Relaxed surfaces of LiK7Pb8O12 (R3)

Miller indices refer to the conventional cell with roughly a = 11.9 Å, c = 14.6 Å. A slab's termination, or an adsorbate's site, needn't be the most stable one. Unless it was free, the lattice is the bulk crystal's, which may come from another functional.

A (10-11) slab (14 K, 2 Li, 24 O and 16 Pb atoms), relaxed in r2SCAN with the first 25 atoms held:
56
Lattice="8.3355 0 0 -0.0373 8.3355 0 0 0 30.7989" pbc="T T F"
O 6.77 6.873 12.047
Li 8.2 0.135 12.193
O 5.7 2.235 12.194
K 4.241 8.267 12.278
O 1.418 8.33 13.594
O 4.07 6.185 14.045
Pb 1.912 2.103 14.087
Pb 1.861 6.221 14.052
Pb 6.269 6.414 14.153
Pb 6.041 2.285 14.333
O 8.179 2.635 14.293
O 6.089 0.147 14.684
K 0.051 0.237 16.115
K 3.848 8.192 16.138
O 1.719 6.367 16.236
O 2.131 2.005 16.287
K 0.124 4.099 16.491
K 3.885 4.431 16.47
O 6.303 4.256 18.235
Pb 6.286 6.466 18.271
Pb 1.912 6.394 18.425
O 4.1 6.598 18.407
Pb 2.086 2.022 18.497
Pb 6.204 2.057 18.463
O 1.939 4.207 18.628
K 3.649 8.226 7.909
K 0.287 0.186 8.02
O 1.763 6.395 8.112
O 2.115 2.007 8.166
K 0.379 4.116 8.214
K 3.736 4.331 8.339
O 6.385 4.214 9.818
Pb 6.344 6.431 9.934
O 4.187 6.573 10.041
Pb 6.241 2.028 10.134
Pb 1.957 6.407 10.236
Pb 2.119 2 10.309
O 1.955 4.202 10.415
O 8.306 1.467 10.605
K 4.23 4.441 11.949
K 8.085 4.075 12.021
O 8.304 1.61 18.778
K 4.237 4.405 20.326
O 6.853 7.118 20.293
Li 7.879 0.521 20.382
K 8.226 3.874 20.399
O 5.792 2.178 20.587
K 4.237 8.178 20.692
O 8.315 1.441 22.035
O 4.788 5.839 22.38
Pb 6.83 6.538 22.392
Pb 6.286 2.102 22.712
O 2.548 8.107 22.669
O 5.769 0.004 23.11
Pb 0.982 0.601 23.705
Pb 4.016 7.106 23.962

A (10-11) slab (14 K, 2 Li, 24 O and 16 Pb atoms), relaxed in r2SCAN with the first 26 atoms held:
56
Lattice="8.3355 0 0 -0.0373 8.3355 0 0 0 30.9147" pbc="T T F"
O 6.34 4.219 12.422
Pb 6.323 6.429 12.457
Pb 6.241 2.02 12.65
Pb 1.95 6.357 12.611
O 4.137 6.561 12.593
Pb 2.123 1.985 12.683
O 1.977 4.17 12.814
O 0.012 1.529 13.118
K 4.237 4.432 14.418
K 8.099 4.056 14.511
O 6.77 6.873 14.569
Li 8.2 0.135 14.715
O 5.7 2.235 14.716
K 4.241 8.267 14.799
O 1.418 8.33 16.115
Pb 1.912 2.103 16.609
Pb 1.861 6.221 16.573
O 4.07 6.185 16.566
Pb 6.269 6.414 16.674
O 8.179 2.635 16.814
Pb 6.041 2.285 16.855
O 6.089 0.147 17.205
K 0.051 0.237 18.637
K 3.848 8.192 18.66
O 2.131 2.005 18.809
O 1.719 6.367 18.758
Pb 7.82 0.811 7.066
Pb 5.641 6.385 7.319
O 1.464 0.027 7.967
Pb 2.15 2.144 8.336
Pb 1.802 6.191 8.266
O 6.479 7.969 8.444
O -0.011 2.371 8.465
O 3.997 6.166 8.575
K 4.094 8.187 10.228
K 0.068 0.206 10.359
O 1.627 6.273 10.434
O 2.28 2.004 10.497
K 0.102 3.976 10.61
K 3.936 4.409 10.7
K 0.091 4.091 19.022
K 3.844 4.454 18.964
Pb 6.07 2.106 20.736
O 6.217 4.303 20.741
Pb 6.196 6.531 20.679
Pb 2.005 1.992 21.003
Pb 1.842 6.377 20.975
O 4 6.604 21.087
O 8.205 1.605 21.151
O 1.917 4.178 21.266
Li 7.308 0.495 22.601
K 4.352 4.322 22.652
O 6.684 6.977 22.685
O 5.896 1.964 22.841
K 7.862 4.118 22.777
K 4.449 8.199 23.223

A (11-20) slab (14 K, 2 Li, 24 O and 16 Pb atoms), relaxed in r2SCAN with the first 26 atoms held:
56
Lattice="8.3355 0 0 0.0746 11.8143 0 0 0 28.5839" pbc="T T F"
K 3.983 0.001 11.926
K 8.137 5.927 11.881
Li 0.061 0.086 12.13
Pb 2.22 3.119 12.13
K 4.376 6.147 12.13
Pb 6.348 8.918 12.13
Pb 6.349 2.817 12.175
Pb 1.975 8.86 12.289
O 4.161 9.05 12.286
O 0.082 3.338 12.405
O 2.561 1.574 13.61
O 6.542 7.355 13.661
O 8.324 11.761 14.244
Pb 2.094 11.779 14.923
Pb 6.212 11.777 14.874
K 0.162 2.721 15.041
K 4.413 8.579 15.018
O 4.191 5.68 15.086
Pb 6.4 5.71 15.106
Pb 1.992 5.918 15.171
K 8.248 8.832 15.303
K 4.024 2.921 15.371
O 6.284 1.604 16.323
O 2.209 7.758 16.254
O 6.167 10.206 16.428
O 1.921 1.362 16.636
O 6.474 1.558 8.103
K 4.323 2.513 8.805
Pb 5.968 5.852 8.995
Pb 6.409 11.648 9.178
Pb 1.953 0.037 9.287
K 8.188 2.805 9.385
K 0.196 8.814 9.371
O 4.163 11.529 9.35
K 3.967 8.902 9.565
O 2.195 1.937 10.312
O 6.266 7.455 10.313
O 6.106 4.382 10.443
O 1.937 7.487 10.676
O 1.47 10.698 11.109
O 6.796 0.947 11.196
O 1.424 4.573 16.798
O 6.781 7.018 16.785
Li 8.116 5.691 17.526
K 8.162 0.007 17.604
K 4.117 11.647 17.654
K 4.486 5.734 17.878
O 4.069 3.172 18.033
O 0.254 9.4 18.024
Pb 6.544 8.746 18.103
Pb 1.919 2.963 18.154
Pb 6.016 2.416 18.442
Pb 1.898 8.123 18.417
O 6.907 4.415 18.518
O 0.517 6.514 19.099
Pb 8.106 4.943 20.219

A (01-12) slab (14 K, 2 Li, 24 O and 16 Pb atoms), relaxed in r2SCAN with the first 22 atoms held:
56
Lattice="8.3355 0 0 0 11.7618 0 0 0 26.9159" pbc="T T F"
K 3.886 8.769 11.601
Pb 1.912 0.046 11.746
K 8.099 2.911 11.65
K 4.237 3.241 11.851
Pb 1.95 5.881 11.94
Pb 6.323 6.041 11.882
K 0.051 9.054 11.855
Pb 6.041 0 12.048
O 4.137 6.037 12.072
O 8.179 0.276 12.268
O 2.131 10.179 13.229
O 6.77 4.858 13.687
Pb 1.861 2.977 14.639
O 4.07 2.957 14.609
Pb 6.269 3.041 14.847
K 4.241 5.677 14.838
O 8.31 7.996 14.783
Pb 2.086 8.626 14.8
Pb 6.204 8.674 14.801
Li 8.163 5.881 14.922
K 0.124 11.513 14.857
K 3.885 0 15.077
O 6.768 10.861 8.221
Pb 1.957 8.881 8.695
K 4.38 11.499 8.73
Pb 6.3 2.705 8.885
O 4.103 8.837 8.891
K 0.051 5.757 8.998
Pb 6.371 8.993 8.986
Pb 2.084 2.476 9.092
Li 8.18 11.654 9.113
O 0.055 1.987 9.173
K 4.088 6.093 9.269
O 1.518 10.677 9.907
O 6.361 4.511 10.248
O 2 4.223 10.307
O 1.716 7.347 10.36
O 5.56 1.485 10.466
O 6.103 9.892 11.011
O 1.499 4.894 15.555
O 1.671 1.501 16.33
O 6.39 10.431 16.298
O 5.631 7.419 16.408
O 1.935 10.085 16.456
O 6.09 4.054 16.718
K 8.16 8.651 17.497
K 3.884 2.884 17.59
Pb 1.959 6.02 17.551
Pb 6.235 0.243 17.68
O 4.163 0.073 17.797
K 4.105 9.027 17.75
Pb 1.937 0.011 17.859
K 0.142 3.354 17.908
O 8.142 6.134 17.928
Pb 6.049 5.859 17.976
O 2.297 4.354 18.654
